Relaxed crystal structures

DyScTe (P4/nmm), relaxed in r2SCAN:
{"group": "P4/nmm", "origin": 2, "cell": {"a": 4.227, "c": 8.409}, "sites": [["Dy", "2c", 0.25, 0.25, 0.3647], ["Sc", "2a", 0.75, 0.25, 0], ["Te", "2c", 0.25, 0.25, 0.7403]]}

YAuTe2 (Cm), relaxed in r2SCAN:
{"group": "Cm", "cell": {"a": 16.159, "b": 4.306, "c": 7.84, "beta": 115.91}, "sites": [["Y", "2a", 0, 0, 0], ["Y", "2a", 0.2619, 0, 0.3127], ["Au", "2a", 0.3448, 0, 0.7434], ["Au", "2a", 0.6105, 0, 0.3116], ["Te", "2a", 0.1523, 0, 0.5487], ["Te", "2a", 0.4043, 0, 0.1243], ["Te", "2a", 0.6488, 0, 0.0009], ["Te", "2a", 0.9031, 0, 0.5727]]}

YAuTe2 (P-421m), relaxed in r2SCAN:
{"group": "P-42_1m", "cell": {"a": 6.858, "c": 4.918}, "sites": [["Y", "2c", 0, 0.5, 0.8226], ["Au", "2a", 0, 0, 0], ["Te", "4e", 0.1999, 0.6999, 0.2964]]}

La4Bi2Te (I-42d), relaxed in r2SCAN:
{"group": "I-42d", "cell": {"a": 9.77, "c": 9.877}, "sites": [["La", "16e", 0.0729, 0.1839, 0.3025], ["Bi", "8d", 0.3796, 0.25, 0.125], ["Te", "4a", 0, 0, 0]]}

La4Bi2Te (I4/mmm), relaxed in r2SCAN:
{"group": "I4/mmm", "cell": {"a": 4.671, "c": 45.15}, "sites": [["La", "4c", 0, 0.5, 0], ["Bi", "4e", 0, 0, 0.0586], ["La", "4e", 0, 0, 0.1381], ["Bi", "4e", 0, 0, 0.2119], ["La", "4e", 0, 0, 0.2854], ["Te", "4e", 0, 0, 0.3571], ["La", "4e", 0, 0, 0.4271]]}
